Relaxed structures from a DFT study of the 180° domain wall on (21-30) in wurtzite Al0.917B0.083N

They can include metastable forms and reference structures, such as a clean host or a free molecule. Learned potentials proposed many of the starting structures, and made any amorphous part.

The alloy with the wall at one place (Al99B9N108), relaxed in r2SCAN+rVV10:
216
Lattice="9.8193 0 0.0062 0 8.0989 0.0079 0.0073 2.9487 27.2149" pbc="T T T"
B 4.396 0.237 0.406
N 7.564 0.243 0.367
N 2.768 0.27 0.435
Al 9.448 0.279 0.389
N 4.934 1.755 0.671
Al 6.889 1.898 0.719
N 0.271 1.983 0.668
Al 2.169 2.059 0.731
Al 4.269 5.456 1.353
N 7.58 5.477 1.444
Al 9.549 5.471 1.42
N 4.959 7.272 1.495
N 2.452 5.381 1.64
N 0.188 7.241 1.702
Al 2.047 7.176 1.743
Al 6.882 7.188 1.655
Al 4.434 2.585 2.338
N 7.562 2.567 2.322
Al 9.466 2.594 2.343
N 2.556 2.787 2.408
N 5.09 4.312 2.586
N 0.33 4.297 2.738
Al 6.945 4.288 2.715
B 1.995 4.364 2.711
Al 4.471 7.812 3.295
N 7.471 7.775 3.375
Al 9.366 7.79 3.375
N 2.602 7.858 3.381
N 0.122 1.435 3.722
N 5.066 1.442 3.663
Al 2.014 1.499 3.712
Al 6.943 1.463 3.714
N 2.572 4.824 4.218
Al 4.487 4.857 4.289
Al 9.39 4.849 4.396
N 7.464 4.747 4.5
Al 2.02 6.6 4.645
N 5.036 6.616 4.635
N 0.123 6.61 4.694
Al 6.92 6.573 4.727
N 2.648 2.018 5.383
Al 4.534 2.02 5.359
Al 9.338 2.045 5.397
N 7.432 2.193 5.409
N 0.179 3.734 5.73
Al 2.031 3.742 5.667
B 6.898 3.737 5.684
N 5.244 3.75 5.66
Al 4.464 7.198 6.337
N 2.579 7.179 6.35
N 7.498 7.233 6.392
Al 9.382 7.206 6.384
Al 2.019 0.842 6.693
N 5.048 0.837 6.704
N 0.125 0.858 6.711
Al 6.92 0.898 6.722
N 7.435 4.243 7.18
N 2.633 4.305 7.35
Al 4.527 4.303 7.333
Al 9.343 4.296 7.369
N 0.113 6.042 7.737
Al 2.021 6.035 7.724
Al 6.921 6.005 7.702
N 5.054 6.052 7.689
N 2.58 1.404 8.39
Al 4.464 1.407 8.386
N 7.503 1.412 8.427
Al 9.384 1.413 8.42
N 5.05 3.15 8.705
Al 2.026 3.161 8.724
Al 6.92 3.187 8.684
N 0.117 3.166 8.762
N 2.639 6.603 9.413
Al 4.533 6.603 9.395
Al 9.341 6.594 9.439
N 7.428 6.471 9.505
Al 2.019 8.344 9.742
Al 6.92 8.309 9.749
N 5.046 8.361 9.742
N 0.128 8.352 9.767
N 2.627 3.713 10.421
Al 4.53 3.738 10.397
N 7.436 3.929 10.383
Al 9.342 3.77 10.451
N 0.187 5.464 10.723
N 5.243 5.461 10.729
B 6.885 5.457 10.698
Al 2.037 5.449 10.752
N 2.581 8.949 11.432
Al 4.473 8.944 11.424
N 7.517 8.96 11.395
Al 9.383 8.938 11.476
Al 6.963 2.623 11.707
Al 1.974 2.595 11.806
N 5.093 2.574 11.753
N 0.059 2.621 11.904
N 7.451 5.983 12.177
Al 4.532 6.02 12.413
Al 9.341 5.955 12.386
N 2.632 5.992 12.458
N 0.119 7.692 12.75
Al 2.047 7.728 12.723
Al 6.967 7.736 12.669
N 5.064 7.771 12.742
N 7.688 3.165 13.334
B 9.305 3.228 13.314
N 2.624 3.185 13.439
Al 4.499 3.192 13.393
N 9.816 4.64 13.615
Al 1.841 4.824 13.75
N 5.135 4.867 13.726
Al 7.052 4.868 13.655
N 7.139 8.332 14.498
Al 0.264 8.36 14.468
N 2.161 8.359 14.481
Al 5.207 8.367 14.492
N 9.584 2.058 14.695
Al 2.73 1.972 14.82
N 4.651 1.987 14.821
Al 7.712 1.996 14.768
N 7.092 5.484 15.435
N 1.919 5.509 15.548
Al 5.225 5.481 15.464
B 0.419 5.611 15.822
N 9.621 7.022 15.818
Al 7.722 7.144 15.82
Al 2.711 7.213 15.802
N 4.598 7.194 15.819
Al 0.318 2.683 16.351
N 2.184 2.604 16.49
Al 5.235 2.612 16.456
N 7.133 2.631 16.471
N 9.627 4.516 16.7
Al 2.724 4.344 16.821
N 4.614 4.351 16.813
Al 7.724 4.414 16.767
Al 0.264 7.815 17.494
N 2.144 7.809 17.501
Al 5.265 7.777 17.49
N 7.19 7.686 17.601
Al 2.769 9.541 17.835
N 4.669 9.531 17.81
Al 7.686 9.528 17.815
N 9.564 9.601 17.758
N 2.151 4.936 18.512
Al 0.268 4.98 18.488
Al 5.267 4.963 18.477
N 7.188 5.123 18.487
Al 2.764 6.666 18.828
N 4.62 6.662 18.819
B 7.723 6.673 18.803
N 9.357 6.689 18.834
Al 0.323 10.147 19.472
N 2.208 10.128 19.546
Al 5.229 10.135 19.488
N 7.112 10.173 19.473
N 4.668 3.788 19.826
Al 7.683 3.835 19.808
N 9.561 3.79 19.82
Al 2.778 3.785 19.853
N 7.18 7.186 20.297
Al 0.257 7.245 20.488
N 2.146 7.23 20.492
Al 5.275 7.228 20.45
N 4.659 8.961 20.835
Al 7.684 8.969 20.792
Al 2.773 8.942 20.898
N 9.572 9.004 20.854
Al 0.322 4.346 21.515
Al 5.227 4.346 21.53
N 7.108 4.346 21.506
N 2.211 4.335 21.569
N 4.66 6.104 21.821
Al 7.681 6.093 21.798
Al 2.778 6.121 21.851
N 9.567 6.091 21.867
Al 5.181 9.536 22.532
N 7.071 9.518 22.5
Al 0.347 9.527 22.559
N 2.266 9.414 22.709
Al 7.68 3.174 22.843
Al 2.784 3.149 22.924
N 4.657 3.187 22.899
N 9.574 3.178 22.86
Al 0.345 6.713 23.524
Al 5.18 6.691 23.516
N 7.066 6.676 23.488
N 2.266 6.858 23.531
B 2.842 8.359 23.824
N 4.448 8.413 23.871
Al 7.663 8.396 23.875
N 9.528 8.408 23.892
Al 0.309 3.777 24.548
N 7.113 3.769 24.53
N 2.189 3.789 24.581
Al 5.232 3.765 24.603
N 4.627 5.502 24.832
Al 2.775 5.559 24.827
Al 7.656 5.531 24.877
N 9.561 5.535 24.868
N 2.321 8.796 25.477
Al 0.392 8.945 25.546
N 7 8.957 25.548
Al 5.12 9.015 25.579
Al 2.79 10.676 25.9
Al 7.663 10.679 25.851
N 9.609 10.675 25.853
N 4.667 10.777 26.031
B 2.89 7.691 26.413
Al 5.092 6.061 26.528
N 6.992 6.127 26.535
Al 0.346 6.186 26.507
N 2.27 6.326 26.468
N 4.353 7.782 26.775
Al 7.654 7.821 26.9
N 9.53 7.847 26.856

The alloy with the wall at one place (Al99B9N108), relaxed in r2SCAN+rVV10:
216
Lattice="9.8193 0 0.0016 0 8.0989 0.004 0.0043 2.9043 27.1585" pbc="T T T"
N 2.567 0.22 0.369
Al 4.493 0.218 0.382
N 7.499 0.202 0.385
Al 9.399 0.227 0.359
N 0.104 2.043 0.555
N 5.022 1.944 0.705
Al 6.934 1.926 0.712
Al 1.996 1.951 0.673
N 2.611 5.439 1.366
Al 4.477 5.436 1.363
N 7.714 5.431 1.365
B 9.33 5.387 1.383
N 0.064 6.964 1.625
Al 1.965 7.119 1.661
N 5.109 7.139 1.682
Al 6.979 7.115 1.715
Al 9.368 2.606 2.25
N 7.503 2.536 2.384
N 2.564 2.566 2.351
Al 4.455 2.556 2.353
N 0.051 4.417 2.54
Al 1.965 4.315 2.65
N 5.098 4.283 2.671
Al 6.969 4.317 2.685
N 2.626 7.734 3.335
Al 9.335 7.683 3.329
Al 4.527 7.73 3.359
N 7.435 7.619 3.508
N 0.12 1.372 3.588
Al 6.916 1.347 3.719
Al 2.016 1.37 3.684
N 5.034 1.393 3.707
N 2.625 4.857 4.342
Al 9.327 4.927 4.306
Al 4.528 4.875 4.354
N 7.429 5.061 4.392
N 0.177 6.606 4.672
Al 2.033 6.593 4.679
N 5.243 6.597 4.699
B 6.884 6.598 4.686
Al 9.38 1.962 5.306
N 2.57 1.95 5.404
Al 4.458 1.969 5.388
N 7.5 2.005 5.359
N 0.122 3.721 5.622
Al 2.016 3.714 5.695
N 5.037 3.713 5.726
Al 6.915 3.762 5.692
N 7.421 7.116 6.176
N 2.644 7.153 6.349
Al 9.328 7.159 6.303
Al 4.532 7.165 6.358
N 0.126 0.794 6.667
Al 6.923 0.799 6.675
Al 2.011 0.765 6.754
N 5.034 0.824 6.751
Al 9.377 4.271 7.342
N 2.577 4.259 7.418
Al 4.464 4.274 7.419
N 7.496 4.274 7.386
N 0.128 6.022 7.661
Al 2.012 6.042 7.707
N 5.036 6.026 7.747
Al 6.92 6.024 7.669
N 7.539 1.348 8.378
Al 9.428 1.362 8.372
Al 4.434 1.355 8.453
N 2.515 1.235 8.571
N 0.13 3.12 8.7
Al 6.921 3.097 8.722
Al 2.003 3.077 8.768
N 5.028 3.099 8.772
N 7.541 6.614 9.351
Al 9.428 6.599 9.358
Al 4.436 6.657 9.408
N 2.517 6.776 9.396
N 0.339 8.31 9.696
B 1.944 8.265 9.675
Al 6.942 8.334 9.757
N 5.075 8.362 9.8
N 2.608 3.718 10.421
N 7.477 3.693 10.415
Al 9.36 3.691 10.39
Al 4.484 3.7 10.48
N 0.15 5.425 10.704
Al 2.013 5.481 10.709
N 5.047 5.46 10.712
Al 6.936 5.462 10.719
N 2.482 8.7 11.347
N 7.593 8.91 11.434
Al 9.483 8.902 11.384
Al 4.398 8.892 11.476
N 0.146 2.539 11.688
Al 2.04 2.475 11.705
Al 6.89 2.53 11.764
N 4.97 2.563 11.909
B 1.926 7.605 12.311
Al 9.448 6.038 12.382
Al 4.502 6.052 12.376
N 7.551 6.077 12.371
N 2.56 6.224 12.358
N 0.441 7.716 12.638
N 5.067 7.742 12.727
Al 6.934 7.766 12.766
N 2.123 3.152 13.439
Al 0.253 3.136 13.453
B 5.212 3.161 13.479
N 6.865 3.17 13.507
N 4.625 4.692 13.691
N 9.498 4.843 13.797
Al 2.698 4.892 13.781
Al 7.574 4.861 13.8
Al 0.489 8.326 14.459
Al 5.033 8.406 14.46
N 6.973 8.362 14.536
N 4.672 2.168 14.614
N 9.497 1.931 14.725
Al 2.791 2.007 14.746
N 2.339 8.302 14.677
Al 7.604 1.977 14.786
Al 0.329 5.508 15.422
Al 5.117 5.465 15.383
N 6.998 5.491 15.436
N 2.229 5.672 15.431
N 9.499 7.209 15.714
B 2.787 7.266 15.746
N 4.427 7.197 15.766
Al 7.643 7.197 15.81
Al 0.282 2.58 16.407
N 2.169 2.65 16.399
Al 5.212 2.626 16.392
N 7.091 2.592 16.492
N 9.528 4.332 16.744
N 4.623 4.345 16.784
Al 2.738 4.396 16.763
Al 7.647 4.372 16.795
N 2.191 7.723 17.264
Al 5.192 7.749 17.429
Al 0.274 7.761 17.394
N 7.117 7.657 17.59
Al 2.739 9.5 17.682
N 4.636 9.517 17.709
Al 7.659 9.478 17.824
N 9.545 9.513 17.764
Al 0.226 4.919 18.441
N 2.11 4.918 18.436
Al 5.243 4.949 18.442
N 7.151 5.098 18.491
Al 2.729 6.644 18.713
N 4.582 6.64 18.773
B 7.686 6.64 18.77
N 9.337 6.648 18.762
Al 0.301 10.101 19.441
N 2.188 10.083 19.397
Al 5.193 10.107 19.416
N 7.076 10.134 19.484
Al 2.743 3.745 19.743
N 9.533 3.743 19.798
N 4.635 3.758 19.756
Al 7.659 3.8 19.801
N 7.152 7.145 20.269
Al 0.228 7.206 20.436
N 2.121 7.209 20.395
Al 5.245 7.199 20.401
Al 2.739 8.936 20.767
N 4.648 8.939 20.782
Al 7.66 8.909 20.792
N 9.526 8.96 20.8
N 2.183 4.311 21.442
Al 0.298 4.318 21.475
Al 5.195 4.313 21.455
N 7.074 4.313 21.504
Al 2.736 6.069 21.761
N 4.647 6.073 21.786
Al 7.661 6.083 21.777
N 9.528 6.051 21.829
Al 0.225 9.519 22.504
N 2.122 9.511 22.451
Al 5.241 9.485 22.48
N 7.153 9.369 22.604
Al 2.742 3.144 22.784
N 4.636 3.135 22.793
Al 7.66 3.122 22.832
N 9.531 3.195 22.851
N 2.116 6.64 23.439
Al 0.233 6.651 23.527
Al 5.239 6.662 23.466
N 7.16 6.808 23.493
B 7.702 8.342 23.795
Al 2.73 8.359 23.779
N 4.588 8.36 23.794
N 9.324 8.36 23.835
N 2.159 3.739 24.464
Al 5.193 3.744 24.474
Al 0.288 3.772 24.549
N 7.08 3.788 24.483
Al 2.692 5.489 24.789
N 4.582 5.482 24.789
Al 7.699 5.534 24.856
N 9.593 5.564 25.046
N 7.151 8.845 25.308
N 2.094 8.928 25.439
Al 5.241 8.908 25.442
Al 0.225 8.875 25.524
Al 7.627 10.624 25.74
Al 2.711 10.641 25.757
N 4.639 10.639 25.78
N 9.522 10.63 25.791
N 1.984 6.08 26.424
Al 5.165 6.074 26.446
B 0.356 6.076 26.505
N 7.033 6.061 26.48
Al 7.742 7.714 26.755
Al 2.644 7.768 26.767
N 4.574 7.774 26.759
N 9.629 7.618 26.925

The alloy with the wall at one place (Al99B9N108), relaxed in r2SCAN+rVV10:
216
Lattice="9.8193 0 0 0 8.0989 0 0.0088 2.9179 27.1571" pbc="T T T"
N 2.564 0.225 0.359
Al 4.49 0.223 0.381
N 7.498 0.207 0.378
Al 9.398 0.232 0.356
N 0.103 2.05 0.549
N 5.02 1.948 0.701
Al 6.932 1.932 0.711
Al 1.996 1.958 0.669
Al 4.474 5.446 1.361
N 7.716 5.445 1.36
B 9.325 5.412 1.405
N 2.607 5.452 1.355
N 0.062 6.976 1.627
Al 1.965 7.131 1.663
N 5.107 7.149 1.68
Al 6.977 7.128 1.717
Al 9.367 2.625 2.243
N 2.563 2.587 2.335
Al 4.454 2.572 2.35
N 7.502 2.554 2.373
N 0.049 4.438 2.541
Al 1.965 4.334 2.65
N 5.098 4.299 2.669
Al 6.968 4.333 2.688
Al 9.333 7.71 3.334
N 2.624 7.758 3.326
Al 4.526 7.751 3.36
N 7.434 7.643 3.501
N 0.118 1.398 3.581
Al 2.016 1.397 3.676
N 5.034 1.414 3.702
Al 6.914 1.37 3.718
N 2.626 4.888 4.332
Al 9.326 4.956 4.313
Al 4.528 4.9 4.356
N 7.428 5.086 4.388
N 0.177 6.635 4.674
Al 2.033 6.622 4.682
N 5.244 6.622 4.698
B 6.883 6.624 4.688
N 7.499 2.038 5.349
Al 9.379 1.999 5.302
N 2.57 1.993 5.376
Al 4.456 1.998 5.387
N 0.123 3.756 5.626
N 5.036 3.741 5.728
Al 2.019 3.754 5.696
Al 6.914 3.792 5.696
N 7.424 7.146 6.17
N 2.643 7.196 6.342
Al 9.333 7.197 6.309
Al 4.531 7.199 6.361
N 0.118 0.836 6.658
Al 2.007 0.816 6.731
Al 6.924 0.832 6.67
N 5.039 0.854 6.748
Al 9.382 4.318 7.349
N 2.578 4.322 7.406
Al 4.464 4.309 7.426
N 7.497 4.308 7.385
N 0.13 6.069 7.676
Al 2.017 6.104 7.725
N 5.044 6.061 7.748
Al 6.927 6.059 7.667
N 7.534 1.383 8.366
Al 9.428 1.414 8.368
N 2.51 1.327 8.481
Al 4.416 1.387 8.45
Al 6.92 3.127 8.721
N 0.127 3.178 8.715
Al 2.006 3.146 8.759
N 5.027 3.127 8.782
N 7.554 6.647 9.355
Al 4.428 6.69 9.408
Al 9.451 6.659 9.383
N 2.538 6.859 9.404
N 0.326 8.374 9.686
B 1.97 8.431 9.72
Al 6.929 8.367 9.746
N 5.072 8.382 9.813
N 7.479 3.732 10.417
N 2.595 3.84 10.412
Al 9.365 3.772 10.404
Al 4.456 3.719 10.486
N 0.182 5.5 10.741
N 5.009 5.473 10.692
Al 6.924 5.483 10.668
Al 2.09 5.612 10.723
N 2.461 8.977 11.076
Al 4.269 8.927 11.424
Al 9.502 8.949 11.354
N 7.554 8.955 11.384
Al 1.999 2.556 11.628
Al 6.886 2.536 11.744
N 0.104 2.599 11.701
N 4.974 2.56 11.936
Al 5.115 5.975 12.461
Al 0.276 6.081 12.496
N 7.005 6.063 12.455
N 2.226 6.187 12.582
Al 7.638 7.757 12.804
N 9.512 7.768 12.802
N 4.324 7.647 12.865
B 2.858 7.417 13.166
N 2.119 3.122 13.43
Al 0.24 3.14 13.454
B 5.238 3.113 13.464
N 6.887 3.149 13.512
N 4.662 4.639 13.726
Al 2.787 4.809 13.773
Al 7.584 4.868 13.761
N 9.483 4.871 13.777
N 2.299 8.129 14.416
Al 0.356 8.305 14.419
Al 5.1 8.354 14.43
N 6.974 8.315 14.477
N 4.68 2.093 14.615
Al 2.798 1.936 14.666
N 9.497 1.937 14.749
Al 7.598 1.964 14.778
Al 5.148 5.404 15.41
Al 0.331 5.477 15.431
N 7.022 5.45 15.449
N 2.261 5.599 15.456
N 9.502 7.181 15.742
B 2.807 7.097 15.778
N 4.43 7.151 15.759
Al 7.641 7.157 15.813
N 2.185 2.541 16.348
Al 0.289 2.541 16.413
Al 5.216 2.568 16.389
N 7.094 2.547 16.494
N 9.547 4.292 16.747
Al 2.749 4.302 16.76
N 4.63 4.282 16.795
Al 7.662 4.328 16.796
N 2.205 7.669 17.194
Al 0.273 7.725 17.401
Al 5.2 7.708 17.431
N 7.119 7.626 17.584
Al 2.758 9.445 17.671
N 4.644 9.47 17.713
Al 7.668 9.443 17.828
N 9.557 9.476 17.769
Al 0.234 4.881 18.446
N 2.12 4.86 18.421
Al 5.254 4.903 18.447
N 7.162 5.061 18.49
Al 2.737 6.589 18.691
N 4.587 6.596 18.765
B 7.692 6.602 18.774
N 9.348 6.611 18.763
N 2.197 10.04 19.377
Al 0.308 10.068 19.446
Al 5.203 10.071 19.419
N 7.085 10.103 19.482
Al 2.752 3.703 19.745
N 4.642 3.72 19.759
N 9.542 3.708 19.797
Al 7.668 3.768 19.806
N 7.158 7.114 20.259
Al 0.234 7.176 20.437
N 2.127 7.175 20.365
Al 5.249 7.166 20.397
Al 2.747 8.902 20.76
N 4.654 8.905 20.778
Al 7.666 8.88 20.795
N 9.532 8.928 20.797
N 2.188 4.283 21.432
Al 0.304 4.291 21.478
Al 5.201 4.286 21.457
N 7.08 4.289 21.5
Al 2.741 6.042 21.752
N 4.651 6.047 21.78
N 9.534 6.026 21.823
Al 7.666 6.058 21.779
N 2.128 9.487 22.436
Al 0.23 9.496 22.504
Al 5.246 9.463 22.48
N 7.156 9.35 22.596
Al 2.746 3.121 22.783
N 4.639 3.112 22.791
Al 7.664 3.101 22.835
N 9.535 3.171 22.846
N 2.12 6.624 23.423
Al 0.235 6.633 23.526
Al 5.242 6.644 23.465
N 7.162 6.792 23.485
Al 2.733 8.342 23.776
N 4.591 8.342 23.791
B 7.705 8.327 23.795
N 9.327 8.343 23.827
N 2.161 3.726 24.454
Al 5.195 3.732 24.475
Al 0.29 3.758 24.548
N 7.081 3.776 24.477
Al 2.693 5.476 24.785
N 4.583 5.47 24.784
Al 7.701 5.522 24.856
N 9.593 5.547 25.033
N 7.154 8.836 25.299
N 2.096 8.922 25.426
Al 5.243 8.899 25.441
Al 0.227 8.865 25.521
Al 7.628 10.616 25.743
Al 2.712 10.634 25.756
N 4.64 10.631 25.778
N 9.523 10.621 25.788
N 1.985 6.078 26.411
Al 5.164 6.072 26.444
B 0.355 6.077 26.501
N 7.031 6.061 26.472
Al 7.75 7.71 26.757
Al 2.642 7.766 26.765
N 4.572 7.772 26.756
N 9.632 7.607 26.903

The alloy with the wall at one place (Al99B9N108), relaxed in r2SCAN+rVV10:
216
Lattice="9.8193 0 0 0 8.0989 0 0.0088 2.9179 27.1571" pbc="T T T"
N 2.57 0.219 0.371
Al 4.495 0.218 0.383
N 7.501 0.201 0.387
Al 9.401 0.226 0.359
N 0.106 2.042 0.556
N 5.024 1.943 0.706
Al 6.936 1.925 0.713
Al 1.998 1.95 0.674
N 2.613 5.438 1.367
Al 4.479 5.435 1.364
N 7.716 5.43 1.366
B 9.331 5.386 1.383
N 0.066 6.963 1.627
Al 1.967 7.118 1.662
N 5.111 7.138 1.683
Al 6.981 7.114 1.716
Al 9.37 2.605 2.249
N 7.505 2.534 2.385
N 2.566 2.565 2.352
Al 4.457 2.555 2.353
N 0.053 4.416 2.542
Al 1.967 4.313 2.65
N 5.1 4.282 2.672
Al 6.971 4.316 2.687
N 2.627 7.732 3.335
Al 9.336 7.681 3.329
Al 4.529 7.729 3.36
N 7.436 7.617 3.51
N 0.121 1.37 3.589
Al 6.917 1.345 3.72
Al 2.018 1.368 3.684
N 5.036 1.391 3.707
N 2.626 4.855 4.342
Al 9.328 4.925 4.307
Al 4.53 4.873 4.355
N 7.43 5.058 4.394
N 0.178 6.604 4.673
Al 2.034 6.591 4.678
N 5.245 6.595 4.7
B 6.885 6.595 4.688
Al 9.381 1.96 5.305
N 2.572 1.949 5.403
Al 4.459 1.967 5.388
N 7.501 2.002 5.36
N 0.122 3.719 5.626
Al 2.016 3.713 5.694
N 5.038 3.71 5.726
Al 6.916 3.759 5.694
N 7.421 7.112 6.179
N 2.645 7.152 6.347
Al 9.329 7.156 6.303
Al 4.533 7.162 6.359
N 0.128 0.791 6.666
Al 6.923 0.795 6.675
Al 2.013 0.763 6.751
N 5.035 0.82 6.75
Al 9.377 4.269 7.345
N 2.576 4.258 7.416
Al 4.465 4.271 7.418
N 7.497 4.269 7.389
N 0.127 6.022 7.666
Al 2.012 6.041 7.703
N 5.037 6.023 7.75
Al 6.921 6.019 7.674
N 7.54 1.34 8.377
Al 9.428 1.359 8.368
Al 4.435 1.351 8.452
N 2.517 1.234 8.566
N 0.13 3.115 8.706
Al 6.924 3.09 8.727
Al 2.004 3.074 8.767
N 5.031 3.095 8.769
N 7.538 6.607 9.36
Al 9.424 6.599 9.364
Al 4.44 6.652 9.413
N 2.517 6.78 9.389
N 0.342 8.315 9.695
B 1.945 8.271 9.665
Al 6.946 8.331 9.759
N 5.078 8.361 9.801
N 2.607 3.723 10.409
N 7.474 3.67 10.423
Al 9.368 3.684 10.396
Al 4.486 3.701 10.469
N 0.133 5.426 10.71
Al 6.945 5.448 10.725
Al 1.999 5.482 10.685
N 5.046 5.46 10.724
N 2.482 8.713 11.346
N 7.603 8.896 11.433
Al 9.503 8.907 11.384
Al 4.4 8.876 11.474
Al 2.064 2.503 11.743
N 0.205 2.551 11.729
Al 6.894 2.521 11.817
N 4.96 2.566 11.932
N 2.557 6.239 12.329
B 1.916 7.616 12.283
Al 4.448 6.037 12.396
N 7.561 6.018 12.425
Al 9.448 6.004 12.428
N 0.436 7.712 12.629
N 5.077 7.721 12.727
Al 6.951 7.743 12.763
N 2.772 3.202 13.335
N 7.571 3.15 13.407
B 4.399 3.168 13.386
Al 9.455 3.162 13.39
N 4.924 4.695 13.652
Al 6.882 4.81 13.709
N 0.277 4.855 13.724
Al 2.174 4.968 13.715
Al 0.511 8.314 14.453
Al 5.046 8.414 14.452
N 6.989 8.354 14.528
N 4.668 2.153 14.629
N 2.346 8.286 14.678
Al 7.666 1.933 14.82
N 9.595 1.909 14.751
Al 2.784 1.977 14.787
Al 5.038 5.481 15.428
N 6.962 5.478 15.434
Al 0.356 5.518 15.467
N 2.287 5.699 15.468
N 9.499 7.201 15.709
N 4.438 7.227 15.78
Al 7.64 7.166 15.794
B 2.803 7.264 15.758
Al 0.305 2.583 16.41
Al 5.22 2.624 16.376
N 2.177 2.661 16.408
N 7.1 2.584 16.482
N 9.525 4.33 16.736
N 4.621 4.331 16.804
Al 2.749 4.399 16.773
Al 7.643 4.37 16.771
N 2.193 7.736 17.276
Al 0.276 7.768 17.394
Al 5.205 7.758 17.438
N 7.129 7.652 17.583
Al 2.751 9.505 17.694
N 4.646 9.525 17.712
Al 7.666 9.475 17.825
N 9.55 9.519 17.766
Al 0.223 4.919 18.443
N 2.108 4.921 18.441
Al 5.253 4.95 18.45
N 7.16 5.094 18.483
Al 2.732 6.648 18.716
N 4.587 6.641 18.773
B 7.693 6.638 18.765
N 9.341 6.649 18.76
Al 0.305 10.102 19.445
N 2.193 10.088 19.403
Al 5.199 10.111 19.419
N 7.081 10.134 19.483
Al 2.746 3.751 19.748
N 9.536 3.744 19.797
N 4.639 3.761 19.763
Al 7.663 3.801 19.799
N 7.155 7.145 20.267
Al 0.232 7.207 20.436
N 2.126 7.211 20.399
Al 5.248 7.2 20.403
Al 2.744 8.939 20.771
N 4.652 8.94 20.783
Al 7.663 8.908 20.793
N 9.529 8.96 20.8
N 2.186 4.314 21.446
Al 0.302 4.319 21.477
Al 5.199 4.314 21.459
N 7.079 4.313 21.503
Al 2.74 6.071 21.764
N 4.651 6.075 21.788
Al 7.664 6.084 21.777
N 9.531 6.053 21.828
Al 0.228 9.519 22.506
N 2.125 9.512 22.454
Al 5.245 9.485 22.482
N 7.156 9.369 22.605
Al 2.745 3.146 22.787
N 4.639 3.135 22.795
Al 7.663 3.122 22.832
N 9.534 3.196 22.851
N 2.119 6.641 23.442
Al 0.235 6.651 23.528
Al 5.242 6.663 23.468
N 7.164 6.808 23.494
B 7.705 8.342 23.796
Al 2.733 8.36 23.781
N 4.591 8.36 23.796
N 9.327 8.36 23.835
N 2.162 3.74 24.466
Al 5.196 3.744 24.477
N 7.083 3.788 24.484
Al 0.291 3.772 24.55
Al 2.695 5.489 24.791
N 4.585 5.482 24.791
Al 7.702 5.534 24.857
N 9.595 5.564 25.046
N 7.154 8.845 25.309
N 2.096 8.928 25.441
Al 5.244 8.908 25.443
Al 0.228 8.874 25.526
Al 7.63 10.624 25.741
Al 2.714 10.641 25.758
N 4.642 10.639 25.782
N 9.524 10.63 25.79
N 1.986 6.079 26.426
Al 5.168 6.074 26.447
B 0.358 6.076 26.506
N 7.035 6.06 26.481
Al 7.745 7.713 26.756
Al 2.647 7.767 26.768
N 4.577 7.774 26.76
N 9.632 7.618 26.925
